Relaxed structures from a DFT study of B on P's site in free-standing monolayer phosphorene

They can include metastable forms and reference structures, such as a clean host or a free molecule. Learned potentials proposed many of the starting structures, and made any amorphous part.

A slab (BP143), relaxed in HSE06:
144
Lattice="19.7035 0 0 0 27.4992 0 0 0 18" pbc="T T F"
P 1.651 2.785 7.83
P 18.053 2.785 7.83
P 3.3 27.047 7.805
P 16.404 27.047 7.805
P 4.917 2.749 7.862
P 8.207 2.728 7.879
P 11.497 2.728 7.879
P 14.787 2.749 7.863
P 0 4.243 7.86
P 3.297 4.247 7.903
P 6.57 4.204 7.913
P 9.852 4.195 7.914
P 13.134 4.204 7.913
P 16.407 4.247 7.903
P 1.662 25.572 7.888
P 4.936 25.567 7.871
P 8.214 25.599 7.885
P 11.49 25.599 7.885
P 14.768 25.567 7.871
P 18.042 25.572 7.889
P 6.562 27.057 7.852
P 9.852 27.074 7.865
P 13.142 27.057 7.852
P 1.646 7.323 8.006
P 4.93 7.323 8.006
P 8.21 7.319 8.004
P 11.494 7.319 8.004
P 14.774 7.323 8.006
P 18.058 7.323 8.006
P 0 8.787 8.036
P 3.287 8.79 8.042
P 6.571 8.79 8.044
P 9.852 8.787 8.044
P 13.133 8.79 8.044
P 16.417 8.79 8.042
P 1.638 21 8.032
P 4.927 20.996 8.02
P 8.211 20.997 8.013
P 11.493 20.997 8.014
P 14.777 20.996 8.02
P 18.066 21 8.032
P 0 22.471 7.993
P 3.283 22.462 7.995
P 6.569 22.465 7.97
P 9.852 22.467 7.969
P 13.135 22.465 7.971
P 16.421 22.462 7.995
P 1.643 11.882 8.101
P 4.926 11.881 8.101
P 8.21 11.882 8.101
P 11.494 11.882 8.101
P 14.777 11.881 8.101
P 18.061 11.882 8.101
P 0 13.348 8.114
P 3.285 13.349 8.114
P 6.568 13.349 8.114
P 9.852 13.35 8.113
P 13.136 13.349 8.114
P 16.419 13.349 8.114
P 1.642 16.439 8.111
P 4.925 16.438 8.108
P 8.21 16.436 8.105
P 11.494 16.436 8.105
P 14.779 16.438 8.108
P 18.062 16.439 8.111
P 0 17.906 8.097
P 3.283 17.906 8.093
P 6.568 17.904 8.087
P 9.852 17.903 8.085
P 13.136 17.904 8.087
P 16.42 17.906 8.093
P 0 26.959 8.113
B 0 0.805 9.374
P 3.254 0.389 9.857
P 6.544 0.408 9.919
P 9.852 0.407 9.936
P 13.16 0.408 9.92
P 16.449 0.389 9.858
P 1.572 1.816 9.859
P 18.131 1.815 9.86
P 4.889 1.867 9.913
P 8.198 1.869 9.939
P 11.506 1.869 9.94
P 14.815 1.867 9.914
P 0 4.962 9.975
P 3.287 4.978 10.006
P 6.566 4.97 10.013
P 9.852 4.965 10.012
P 13.138 4.97 10.013
P 16.417 4.978 10.007
P 3.296 23.335 10.05
P 0 23.368 10.039
P 6.572 23.352 10.02
P 9.852 23.353 10.019
P 13.132 23.352 10.02
P 1.664 24.819 9.992
P 4.928 24.816 9.979
P 8.211 24.821 9.98
P 11.492 24.821 9.98
P 14.776 24.816 9.979
P 18.04 24.819 9.992
P 1.636 6.437 10.055
P 4.931 6.446 10.059
P 8.211 6.435 10.055
P 11.493 6.435 10.055
P 14.773 6.446 10.059
P 18.068 6.437 10.055
P 0 9.56 10.133
P 3.285 9.562 10.138
P 6.57 9.563 10.14
P 9.852 9.562 10.14
P 13.134 9.563 10.14
P 16.419 9.562 10.138
P 6.571 18.761 10.149
P 9.852 18.762 10.147
P 13.133 18.761 10.149
P 1.642 20.229 10.127
P 4.93 20.231 10.118
P 8.211 20.233 10.113
P 11.493 20.233 10.113
P 14.774 20.231 10.118
P 18.062 20.229 10.127
P 16.408 23.335 10.05
P 1.642 11.03 10.165
P 4.927 11.032 10.167
P 8.211 11.034 10.167
P 11.493 11.034 10.167
P 14.777 11.032 10.167
P 18.062 11.03 10.165
P 0 14.161 10.195
P 3.285 14.161 10.195
P 6.569 14.162 10.194
P 9.852 14.163 10.194
P 13.135 14.162 10.194
P 16.419 14.161 10.195
P 1.642 15.631 10.194
P 4.926 15.632 10.192
P 8.21 15.633 10.19
P 11.494 15.633 10.19
P 14.778 15.632 10.192
P 18.061 15.631 10.194
P 0 18.759 10.162
P 3.287 18.762 10.156
P 16.417 18.762 10.156

A slab (BP143, charge -1, net moment 1 μB), relaxed in r2SCAN+rVV10:
144
Lattice="19.7268 0 0 0 27.5215 0 0 0 18" pbc="T T F"
P 3.289 27.068 7.842
P 16.44 27.07 7.843
P 1.659 2.74 7.91
P 4.919 2.748 7.897
P 8.218 2.733 7.914
P 11.51 2.732 7.914
P 14.81 2.748 7.897
P 18.069 2.741 7.908
P 0.001 4.186 7.938
P 3.291 4.237 7.929
P 6.573 4.201 7.946
P 9.864 4.199 7.944
P 13.155 4.2 7.946
P 16.435 4.238 7.929
P 1.626 25.616 7.886
P 4.936 25.599 7.889
P 8.221 25.627 7.906
P 11.507 25.628 7.905
P 14.792 25.602 7.887
P 18.103 25.617 7.884
P 0.002 27.089 7.928
P 6.568 27.085 7.875
P 9.864 27.098 7.894
P 13.159 27.087 7.876
P 1.644 7.303 8.008
P 4.934 7.312 8.013
P 8.219 7.318 8.009
P 11.508 7.318 8.008
P 14.793 7.312 8.011
P 18.084 7.302 8.008
P 0 8.771 8.034
P 3.286 8.775 8.036
P 6.574 8.785 8.036
P 9.864 8.785 8.035
P 13.153 8.785 8.035
P 16.442 8.774 8.035
P 0.001 17.934 8.05
P 3.286 17.933 8.049
P 6.574 17.928 8.045
P 9.864 17.926 8.043
P 13.154 17.928 8.044
P 16.442 17.933 8.048
P 1.639 21.044 8.015
P 4.925 21.037 8.008
P 8.219 21.026 7.998
P 11.51 21.026 7.998
P 14.804 21.037 8.007
P 18.089 21.044 8.014
P 0.001 22.517 7.975
P 3.284 22.509 7.984
P 6.576 22.497 7.968
P 9.864 22.494 7.964
P 13.152 22.497 7.968
P 16.445 22.509 7.983
P 1.644 11.883 8.06
P 4.93 11.885 8.061
P 8.22 11.888 8.061
P 11.508 11.888 8.06
P 14.797 11.885 8.06
P 18.084 11.883 8.06
P 0.001 13.352 8.067
P 3.286 13.353 8.067
P 6.573 13.355 8.066
P 9.864 13.357 8.064
P 13.154 13.355 8.066
P 16.442 13.353 8.066
P 1.643 16.464 8.063
P 4.928 16.462 8.06
P 8.218 16.459 8.056
P 11.51 16.459 8.056
P 14.8 16.462 8.059
P 18.085 16.464 8.062
B 0.001 0.716 9.442
P 3.255 0.374 9.914
P 16.475 0.376 9.915
P 1.538 1.752 9.931
P 18.192 1.754 9.929
P 6.551 0.41 9.954
P 9.864 0.406 9.977
P 13.176 0.411 9.955
P 4.886 1.856 9.956
P 8.209 1.867 9.981
P 11.518 1.867 9.982
P 14.842 1.857 9.956
P 3.292 4.977 10.041
P 9.864 4.982 10.048
P 16.436 4.978 10.042
P 0 23.401 10.043
P 6.575 23.367 10.035
P 9.864 23.366 10.032
P 13.154 23.368 10.035
P 4.935 24.838 10.002
P 8.221 24.833 10.006
P 11.508 24.833 10.005
P 14.794 24.839 10
P 1.648 24.87 10.002
P 18.081 24.871 10.001
P 0 4.957 10.051
P 6.574 4.983 10.051
P 13.154 4.983 10.051
P 1.638 6.436 10.081
P 8.219 6.45 10.078
P 11.508 6.45 10.078
P 18.089 6.437 10.082
P 4.932 6.454 10.086
P 14.796 6.454 10.085
P 0 9.572 10.135
P 3.288 9.574 10.135
P 6.578 9.582 10.134
P 9.864 9.584 10.133
P 13.15 9.582 10.133
P 16.44 9.574 10.134
P 1.643 11.044 10.145
P 4.929 11.048 10.145
P 14.798 11.048 10.144
P 18.085 11.044 10.144
P 8.22 11.055 10.145
P 11.508 11.055 10.145
P 8.219 15.648 10.15
P 11.509 15.648 10.15
P 0 18.78 10.132
P 3.287 18.779 10.13
P 6.575 18.775 10.124
P 9.864 18.771 10.122
P 13.153 18.775 10.124
P 16.441 18.78 10.129
P 4.933 20.247 10.11
P 8.221 20.242 10.102
P 11.507 20.242 10.101
P 14.795 20.248 10.109
P 1.643 20.252 10.118
P 18.085 20.252 10.117
P 3.282 23.38 10.056
P 16.446 23.382 10.054
P 0.001 14.176 10.158
P 3.287 14.177 10.157
P 6.575 14.178 10.155
P 9.864 14.179 10.153
P 13.153 14.178 10.154
P 16.441 14.177 10.156
P 1.644 15.647 10.156
P 4.93 15.648 10.153
P 14.798 15.648 10.152
P 18.084 15.647 10.155

A slab (BP143, charge -1, net moment 1 μB), relaxed in HSE06:
144
Lattice="19.7035 0 0 0 27.4992 0 0 0 18" pbc="T T F"
P 3.283 27.035 7.825
P 16.421 27.036 7.825
P 1.657 2.739 7.886
P 4.911 2.746 7.873
P 8.208 2.729 7.893
P 11.496 2.729 7.893
P 14.793 2.746 7.873
P 18.046 2.739 7.886
P 0 4.184 7.916
P 3.288 4.236 7.905
P 6.565 4.197 7.925
P 9.852 4.195 7.925
P 13.139 4.197 7.925
P 16.416 4.236 7.905
P 1.623 25.583 7.877
P 4.93 25.57 7.883
P 8.211 25.597 7.902
P 11.493 25.597 7.902
P 14.774 25.57 7.883
P 18.081 25.583 7.877
P 0 27.055 7.896
P 6.56 27.054 7.863
P 9.852 27.066 7.881
P 13.144 27.054 7.863
P 1.641 7.3 7.996
P 4.929 7.31 8.001
P 8.21 7.316 7.997
P 11.494 7.316 7.997
P 14.775 7.31 8.001
P 18.062 7.3 7.996
P 0 8.769 8.029
P 3.282 8.771 8.031
P 6.567 8.782 8.032
P 9.852 8.782 8.033
P 13.137 8.782 8.032
P 16.422 8.771 8.031
P 1.637 21.018 8.035
P 4.92 21.01 8.031
P 8.209 21 8.024
P 11.495 21 8.024
P 14.784 21.01 8.031
P 18.067 21.018 8.035
P 0 22.491 7.989
P 3.281 22.482 7.997
P 6.569 22.469 7.984
P 9.852 22.467 7.981
P 13.135 22.47 7.984
P 16.423 22.482 7.997
P 1.642 11.877 8.077
P 4.925 11.879 8.077
P 8.21 11.883 8.078
P 11.494 11.883 8.078
P 14.779 11.879 8.078
P 18.062 11.877 8.077
P 0 13.345 8.092
P 3.282 13.346 8.092
P 6.566 13.348 8.092
P 13.138 13.348 8.092
P 16.422 13.346 8.092
P 9.852 13.351 8.091
P 1.641 16.448 8.096
P 4.923 16.446 8.095
P 8.208 16.443 8.093
P 11.496 16.443 8.093
P 14.781 16.446 8.095
P 18.063 16.448 8.096
P 0 17.916 8.083
P 3.282 17.915 8.082
P 6.566 17.911 8.08
P 9.852 17.908 8.079
P 13.138 17.911 8.08
P 16.422 17.915 8.082
B 0 0.721 9.394
P 3.248 0.373 9.883
P 6.542 0.41 9.926
P 9.852 0.406 9.949
P 13.162 0.411 9.926
P 16.456 0.373 9.883
P 1.533 1.754 9.895
P 18.171 1.754 9.894
P 4.878 1.855 9.921
P 8.199 1.865 9.949
P 11.505 1.865 9.949
P 14.826 1.855 9.921
P 0 4.948 10.017
P 3.289 4.971 10.008
P 6.566 4.974 10.02
P 9.852 4.974 10.017
P 13.138 4.974 10.02
P 16.415 4.971 10.008
P 0 23.385 10.039
P 3.277 23.365 10.05
P 6.566 23.352 10.033
P 9.852 23.351 10.031
P 13.138 23.352 10.033
P 4.927 24.823 9.988
P 8.21 24.817 9.995
P 11.494 24.817 9.995
P 14.777 24.823 9.988
P 1.646 24.853 9.987
P 18.058 24.853 9.987
P 1.636 6.427 10.053
P 4.926 6.446 10.059
P 8.209 6.44 10.051
P 11.495 6.44 10.051
P 14.778 6.446 10.059
P 18.068 6.427 10.053
P 0 9.555 10.122
P 3.283 9.557 10.122
P 6.569 9.565 10.123
P 9.852 9.568 10.124
P 13.135 9.565 10.123
P 16.42 9.557 10.122
P 1.641 11.026 10.143
P 4.923 11.03 10.143
P 8.21 11.037 10.145
P 11.494 11.037 10.145
P 14.781 11.03 10.143
P 18.063 11.026 10.143
P 3.282 18.765 10.149
P 6.566 18.76 10.146
P 9.852 18.757 10.145
P 13.137 18.76 10.146
P 16.422 18.765 10.149
P 1.641 20.237 10.129
P 4.926 20.233 10.124
P 8.211 20.227 10.119
P 11.493 20.227 10.119
P 14.778 20.233 10.125
P 18.063 20.237 10.129
P 16.426 23.365 10.05
P 0 14.159 10.173
P 3.283 14.159 10.173
P 6.566 14.16 10.173
P 9.852 14.161 10.172
P 13.137 14.16 10.173
P 16.421 14.159 10.173
P 1.641 15.63 10.175
P 4.924 15.63 10.174
P 8.209 15.63 10.173
P 11.495 15.63 10.173
P 14.78 15.63 10.174
P 18.063 15.63 10.175
P 0 18.766 10.15

A slab (BP143, charge -2), relaxed in r2SCAN+rVV10:
144
Lattice="19.7268 0 0 0 27.5215 0 0 0 18" pbc="T T F"
P 1.663 2.779 7.839
P 18.066 2.779 7.838
P 3.3 27.075 7.812
P 6.573 27.081 7.842
P 13.156 27.08 7.844
P 16.428 27.075 7.815
P 8.217 2.741 7.887
P 11.51 2.741 7.885
P 4.913 2.76 7.866
P 14.815 2.758 7.864
P 0.001 4.214 7.883
P 6.573 4.207 7.907
P 9.864 4.206 7.911
P 13.154 4.206 7.904
P 3.296 4.268 7.903
P 16.431 4.267 7.9
P 1.638 25.614 7.869
P 4.94 25.598 7.867
P 8.222 25.621 7.886
P 11.507 25.621 7.887
P 14.788 25.597 7.87
P 18.088 25.613 7.871
P 9.865 27.091 7.858
P 1.647 7.317 7.989
P 4.93 7.317 8
P 8.219 7.327 8
P 11.509 7.328 7.998
P 14.798 7.319 7.998
P 18.081 7.319 7.988
P 0.001 8.779 8.026
P 3.288 8.786 8.029
P 6.57 8.787 8.031
P 9.864 8.794 8.029
P 13.158 8.789 8.03
P 16.44 8.788 8.028
P 1.644 21.034 8.018
P 4.931 21.025 8.009
P 8.221 21.013 8
P 11.507 21.013 8
P 14.797 21.026 8.008
P 18.084 21.034 8.018
P 0.001 22.503 7.983
P 3.29 22.498 7.992
P 6.582 22.483 7.958
P 9.864 22.481 7.955
P 13.146 22.484 7.958
P 16.438 22.498 7.993
P 0 27.072 7.973
P 1.646 11.884 8.064
P 4.932 11.883 8.07
P 8.219 11.89 8.071
P 11.508 11.89 8.072
P 14.796 11.883 8.071
P 18.082 11.884 8.065
P 0 13.349 8.087
P 3.289 13.352 8.085
P 6.572 13.353 8.082
P 9.864 13.356 8.077
P 13.155 13.353 8.083
P 16.439 13.351 8.086
P 4.933 16.449 8.078
P 8.22 16.447 8.075
P 11.508 16.447 8.075
P 14.795 16.449 8.078
P 1.646 16.453 8.078
P 18.082 16.453 8.078
P 0.001 17.919 8.074
P 3.291 17.919 8.071
P 6.577 17.916 8.061
P 9.864 17.912 8.056
P 13.151 17.916 8.061
P 16.437 17.919 8.071
B 0 0.749 9.425
P 3.252 0.394 9.876
P 6.553 0.422 9.925
P 9.864 0.405 9.947
P 13.175 0.424 9.926
P 16.475 0.396 9.878
P 1.533 1.774 9.891
P 18.195 1.775 9.891
P 4.889 1.869 9.929
P 14.839 1.872 9.928
P 8.215 1.872 9.963
P 11.512 1.873 9.963
P 0 4.962 10.024
P 3.286 4.983 10.033
P 6.573 4.984 10.024
P 9.864 4.975 10.028
P 13.155 4.983 10.021
P 16.441 4.983 10.029
P 0.001 23.406 10.037
P 6.583 23.37 10.03
P 9.864 23.365 10.03
P 13.144 23.369 10.031
P 4.944 24.839 9.99
P 8.226 24.837 10.001
P 11.502 24.836 10.002
P 14.784 24.838 9.993
P 1.655 24.87 9.977
P 18.072 24.869 9.979
P 1.632 6.44 10.073
P 8.223 6.445 10.072
P 11.506 6.445 10.07
P 18.094 6.44 10.071
P 4.931 6.453 10.081
P 14.796 6.453 10.077
P 0.001 9.568 10.147
P 3.286 9.569 10.145
P 6.58 9.579 10.143
P 9.864 9.576 10.14
P 13.148 9.579 10.143
P 16.442 9.569 10.145
P 6.583 18.769 10.147
P 9.864 18.767 10.146
P 13.145 18.769 10.146
P 1.644 20.246 10.121
P 4.94 20.241 10.12
P 8.225 20.239 10.121
P 11.503 20.239 10.12
P 14.787 20.241 10.119
P 18.084 20.246 10.121
P 3.294 23.382 10.058
P 16.434 23.38 10.059
P 1.642 11.039 10.157
P 4.929 11.04 10.162
P 8.223 11.05 10.163
P 11.505 11.049 10.163
P 14.799 11.039 10.163
P 18.086 11.038 10.157
P 0 14.167 10.188
P 3.288 14.168 10.187
P 6.579 14.17 10.185
P 9.864 14.169 10.181
P 13.149 14.17 10.185
P 16.44 14.168 10.187
P 1.644 15.637 10.177
P 4.933 15.637 10.181
P 8.222 15.64 10.182
P 11.506 15.64 10.182
P 14.795 15.637 10.181
P 18.084 15.638 10.177
P 0 18.773 10.154
P 3.291 18.776 10.152
P 16.436 18.777 10.152

A slab (BP143, charge -2), relaxed in r2SCAN+rVV10:
144
Lattice="19.7268 0 0 0 27.5215 0 0 0 18" pbc="T T F"
P 1.611 25.538 7.26
P 3.341 26.913 7.293
P 1.653 16.459 7.398
P 4.946 16.459 7.395
P 8.241 16.461 7.406
P 11.535 16.47 7.419
P 14.812 16.467 7.421
P 18.093 16.465 7.413
P 0.012 17.934 7.394
P 3.3 17.928 7.382
P 6.594 17.929 7.39
P 9.887 17.934 7.409
P 13.176 17.946 7.416
P 16.453 17.939 7.417
P 4.966 21.04 7.386
P 8.281 21.041 7.42
P 1.647 21.075 7.396
P 18.079 21.081 7.438
P 3.322 22.516 7.39
P 6.627 22.501 7.407
P 19.721 22.545 7.433
P 5.044 25.511 7.38
P 1.642 11.834 7.503
P 4.93 11.839 7.496
P 18.081 11.841 7.516
P 8.226 11.858 7.508
P 11.506 11.858 7.512
P 14.793 11.852 7.516
P 0.001 13.308 7.468
P 3.284 13.308 7.459
P 6.572 13.316 7.461
P 9.867 13.333 7.464
P 13.153 13.325 7.473
P 16.442 13.317 7.473
P 11.562 21.093 7.458
P 14.844 21.133 7.482
P 9.903 22.542 7.467
P 13.19 22.584 7.522
P 16.486 22.605 7.506
P 6.578 27.094 7.503
P 4.755 2.807 7.621
P 3.209 4.318 7.645
P 3.26 8.671 7.627
P 6.559 8.741 7.625
P 8.266 25.672 7.554
P 0.29 27.298 7.56
P 1.602 7.203 7.729
P 4.934 7.23 7.685
P 11.483 7.249 7.739
P 14.768 7.241 7.749
P 8.192 7.261 7.693
P 9.843 8.717 7.659
P 13.129 8.712 7.666
P 16.416 8.704 7.666
P 19.71 8.698 7.669
P 11.567 25.723 7.671
P 14.898 25.802 7.747
P 9.883 27.156 7.704
P 8.159 2.707 7.794
P 6.493 4.139 7.784
P 9.832 4.144 7.838
P 18.062 7.234 7.769
P 18.24 25.958 7.78
P 13.191 27.209 7.819
P 11.473 2.683 7.901
P 13.139 4.121 7.948
P 16.438 4.11 8.006
P 16.515 27.308 7.984
P 14.781 2.673 8.057
P 18.027 2.6 8.24
P 0.023 3.923 8.224
B 1.188 0.705 9.062
P 3.073 0.023 9.385
P 1.398 2.62 9.354
P 1.686 24.806 9.398
P 0.01 14.19 9.535
P 3.294 14.19 9.527
P 6.578 14.193 9.529
P 9.873 14.201 9.534
P 13.16 14.196 9.542
P 16.449 14.194 9.541
P 1.653 15.659 9.499
P 4.936 15.66 9.495
P 8.224 15.662 9.504
P 11.52 15.667 9.515
P 14.806 15.661 9.516
P 18.096 15.659 9.51
P 9.893 18.745 9.502
P 0.025 18.763 9.483
P 3.304 18.76 9.469
P 6.594 18.751 9.48
P 13.186 18.765 9.508
P 16.465 18.755 9.511
P 1.666 20.234 9.481
P 4.953 20.222 9.476
P 8.247 20.211 9.502
P 11.533 20.22 9.527
P 14.831 20.232 9.542
P 18.106 20.226 9.514
P 0.064 23.328 9.534
P 3.311 23.325 9.479
P 6.593 23.277 9.51
P 4.97 24.768 9.492
P 6.358 0.33 9.611
P 4.586 1.687 9.582
P 1.647 11.083 9.622
P 4.915 11.082 9.611
P 8.211 11.125 9.628
P 11.493 11.113 9.631
P 14.786 11.109 9.634
P 18.076 11.101 9.638
P 9.88 23.304 9.58
P 13.195 23.32 9.638
P 16.536 23.383 9.623
P 8.221 24.756 9.604
P 3.308 5.022 9.731
P 3.281 9.602 9.674
P 6.576 9.637 9.677
P 13.137 9.649 9.705
P 16.425 9.642 9.707
P 19.718 9.631 9.71
P 9.846 9.651 9.702
P 11.527 24.768 9.697
P 14.844 24.792 9.74
P 18.201 24.845 9.728
P 9.734 0.331 9.829
P 8.038 1.775 9.817
P 8.16 6.489 9.806
P 4.921 6.558 9.811
P 6.514 5.028 9.851
P 9.811 5.039 9.89
P 1.664 6.502 9.858
P 11.449 6.519 9.862
P 14.747 6.545 9.883
P 18.038 6.608 9.918
P 13.068 0.357 9.957
P 11.388 1.809 9.961
P 13.106 5.069 9.976
P 16.412 5.112 10.018
P 14.722 1.813 10.135
P 19.667 5.132 10.106
P 16.403 0.349 10.152
P 17.95 1.957 10.346
P 0.257 1.211 10.74

A slab (BP143, charge -2), relaxed in HSE06:
144
Lattice="19.7035 0 0 0 27.4992 0 0 0 18" pbc="T T F"
P 11.493 2.741 7.949
P 4.902 2.757 7.92
P 14.802 2.758 7.915
P 3.29 4.252 7.945
P 16.415 4.253 7.941
P 1.606 25.579 7.876
P 4.923 25.577 7.895
P 8.209 25.613 7.918
P 11.495 25.613 7.916
P 14.781 25.577 7.89
P 18.1 25.579 7.874
P 3.271 27.034 7.862
P 16.435 27.033 7.857
P 0.001 27.074 7.857
P 6.552 27.066 7.893
P 9.852 27.08 7.915
P 13.152 27.066 7.889
P 1.646 2.7 7.98
P 8.211 2.741 7.951
P 18.06 2.701 7.978
P 0.001 4.144 8.002
P 6.557 4.199 7.987
P 9.852 4.205 7.985
P 13.147 4.199 7.984
P 1.638 7.272 8.024
P 4.933 7.29 8.035
P 8.211 7.313 8.034
P 11.493 7.314 8.032
P 14.772 7.291 8.031
P 18.067 7.272 8.023
P 0.001 8.747 8.042
P 3.282 8.749 8.044
P 16.423 8.749 8.041
P 0.001 17.921 8.037
P 3.281 17.917 8.038
P 6.566 17.912 8.04
P 9.852 17.912 8.039
P 13.139 17.912 8.037
P 16.424 17.917 8.036
P 1.63 21.026 7.999
P 4.919 21.018 8.001
P 8.21 21.008 7.996
P 11.494 21.008 7.995
P 14.785 21.018 7.998
P 18.075 21.026 7.998
P 0.001 22.508 7.957
P 3.278 22.487 7.968
P 6.568 22.477 7.968
P 9.852 22.476 7.963
P 13.136 22.477 7.965
P 16.427 22.487 7.965
P 6.563 8.776 8.054
P 9.852 8.779 8.057
P 13.141 8.777 8.051
P 1.641 11.866 8.06
P 4.926 11.871 8.062
P 8.213 11.882 8.068
P 11.49 11.882 8.067
P 14.779 11.871 8.06
P 18.064 11.866 8.059
P 0.001 13.336 8.064
P 3.282 13.337 8.065
P 6.565 13.344 8.068
P 13.139 13.344 8.066
P 16.423 13.337 8.063
P 9.852 13.355 8.067
P 1.638 16.449 8.056
P 4.922 16.447 8.055
P 8.209 16.444 8.055
P 11.495 16.444 8.054
P 14.783 16.447 8.053
P 18.067 16.449 8.055
B 0 0.74 9.343
P 3.253 0.346 9.935
P 16.451 0.347 9.931
P 6.535 0.413 9.96
P 9.853 0.398 9.989
P 13.17 0.413 9.955
P 1.513 1.703 9.961
P 18.19 1.703 9.96
P 4.864 1.847 9.962
P 14.841 1.847 9.957
P 8.204 1.859 9.997
P 11.502 1.86 9.995
P 3.298 4.983 10.042
P 16.406 4.983 10.038
P 6.562 23.341 10.024
P 9.853 23.344 10.02
P 13.143 23.341 10.02
P 0 23.367 10.028
P 3.274 23.351 10.034
P 16.431 23.351 10.031
P 1.641 24.835 9.99
P 4.922 24.811 9.991
P 8.209 24.808 10
P 11.497 24.808 9.998
P 14.782 24.812 9.987
P 18.063 24.836 9.988
P 0 4.952 10.088
P 6.563 4.989 10.077
P 9.853 4.99 10.073
P 13.142 4.989 10.074
P 1.637 6.432 10.093
P 18.066 6.432 10.091
P 4.929 6.47 10.106
P 8.208 6.455 10.095
P 11.497 6.455 10.093
P 14.775 6.47 10.103
P 0 9.56 10.124
P 3.287 9.563 10.124
P 6.57 9.581 10.133
P 9.853 9.589 10.14
P 13.134 9.581 10.13
P 16.417 9.563 10.121
P 1.642 11.03 10.132
P 4.922 11.043 10.136
P 14.782 11.043 10.133
P 18.062 11.03 10.13
P 8.212 11.059 10.143
P 11.493 11.059 10.142
P 0 14.164 10.139
P 3.284 14.165 10.141
P 6.564 14.167 10.143
P 9.853 14.172 10.143
P 13.141 14.167 10.141
P 16.42 14.165 10.138
P 1.641 15.635 10.138
P 4.923 15.639 10.138
P 8.207 15.638 10.137
P 11.498 15.638 10.136
P 14.782 15.639 10.135
P 18.063 15.635 10.137
P 0 18.769 10.108
P 3.281 18.765 10.107
P 6.563 18.759 10.106
P 9.853 18.753 10.106
P 13.142 18.759 10.103
P 16.423 18.765 10.104
P 1.641 20.239 10.095
P 4.924 20.234 10.091
P 8.211 20.222 10.086
P 11.494 20.222 10.085
P 14.781 20.234 10.088
P 18.063 20.239 10.094

A slab (BP143), relaxed in rev-vdW-DF2:
144
Lattice="19.8523 0 0 0 27.2467 0 0 0 18" pbc="T T F"
P 3.327 26.828 7.809
P 16.525 26.828 7.809
P 1.662 2.726 7.863
P 4.953 2.699 7.884
P 8.268 2.681 7.897
P 11.584 2.681 7.897
P 14.9 2.699 7.884
P 18.19 2.726 7.862
P 0 4.205 7.876
P 3.316 4.217 7.925
P 6.618 4.179 7.93
P 9.926 4.172 7.929
P 13.235 4.179 7.93
P 16.536 4.218 7.925
P 6.619 22.287 7.95
P 9.926 22.287 7.948
P 13.234 22.287 7.95
P 1.67 25.332 7.866
P 4.975 25.322 7.866
P 14.877 25.322 7.866
P 18.182 25.333 7.866
P 8.276 25.353 7.886
P 11.576 25.353 7.886
P 6.614 26.837 7.859
P 13.239 26.837 7.859
P 9.926 26.852 7.875
P 1.659 7.221 8.008
P 4.967 7.224 8.003
P 8.272 7.222 7.999
P 11.58 7.222 7.999
P 14.886 7.224 8.003
P 18.193 7.221 8.008
P 0 8.708 8.016
P 3.311 8.714 8.025
P 6.62 8.717 8.027
P 9.926 8.714 8.027
P 13.232 8.717 8.027
P 16.542 8.714 8.025
P 3.308 17.767 8.049
P 6.617 17.765 8.041
P 9.926 17.763 8.038
P 13.236 17.765 8.041
P 16.545 17.767 8.049
P 1.651 20.799 8.003
P 4.961 20.796 7.994
P 8.272 20.793 7.985
P 11.58 20.793 7.985
P 14.892 20.796 7.994
P 18.201 20.799 8.003
P 0 22.293 7.971
P 3.306 22.287 7.976
P 16.547 22.287 7.976
P 1.655 11.748 8.059
P 4.963 11.747 8.058
P 8.272 11.749 8.057
P 11.58 11.749 8.057
P 14.889 11.747 8.058
P 18.197 11.748 8.059
P 0 13.239 8.064
P 3.309 13.24 8.064
P 6.617 13.241 8.064
P 9.926 13.242 8.063
P 13.235 13.241 8.064
P 16.543 13.24 8.064
P 1.654 16.276 8.062
P 4.961 16.273 8.058
P 8.271 16.271 8.054
P 11.582 16.271 8.054
P 14.891 16.273 8.058
P 18.199 16.276 8.062
P 0 17.767 8.054
P 0 26.755 8.067
B 0 0.771 9.437
P 3.28 0.35 9.918
P 16.573 0.35 9.919
P 1.569 1.783 9.945
P 18.284 1.783 9.945
P 6.594 0.38 9.981
P 9.926 0.381 9.999
P 13.258 0.38 9.981
P 4.922 1.86 9.983
P 8.26 1.868 10.006
P 11.593 1.868 10.006
P 14.93 1.86 9.983
P 0 4.892 10.032
P 1.668 24.626 10.015
P 4.966 24.609 10.017
P 8.273 24.609 10.023
P 11.579 24.609 10.023
P 14.886 24.609 10.017
P 18.184 24.626 10.015
P 3.312 4.914 10.069
P 6.616 4.907 10.074
P 9.926 4.903 10.071
P 13.237 4.907 10.074
P 16.54 4.914 10.069
P 1.646 6.394 10.112
P 4.967 6.408 10.113
P 8.273 6.397 10.106
P 11.58 6.397 10.106
P 14.885 6.408 10.113
P 18.206 6.394 10.112
P 1.654 20.062 10.142
P 4.966 20.064 10.134
P 8.273 20.063 10.127
P 11.579 20.063 10.127
P 14.886 20.064 10.134
P 18.198 20.062 10.142
P 0 23.144 10.068
P 3.312 23.115 10.083
P 6.62 23.117 10.053
P 9.926 23.116 10.053
P 13.233 23.117 10.053
P 16.54 23.115 10.083
P 0 9.458 10.152
P 3.31 9.461 10.16
P 6.62 9.463 10.163
P 9.926 9.463 10.162
P 13.233 9.463 10.163
P 16.542 9.461 10.16
P 1.653 10.952 10.177
P 4.964 10.957 10.178
P 8.273 10.959 10.177
P 11.579 10.959 10.177
P 14.888 10.957 10.178
P 18.199 10.952 10.177
P 0 14.013 10.191
P 3.31 14.013 10.191
P 6.618 14.015 10.19
P 9.926 14.016 10.189
P 13.234 14.015 10.19
P 16.543 14.013 10.191
P 1.655 15.506 10.19
P 4.963 15.509 10.188
P 8.271 15.51 10.185
P 11.581 15.51 10.185
P 14.889 15.509 10.188
P 18.198 15.506 10.191
P 0 18.568 10.171
P 3.311 18.57 10.164
P 6.619 18.569 10.156
P 9.926 18.568 10.153
P 13.233 18.569 10.156
P 16.541 18.57 10.164
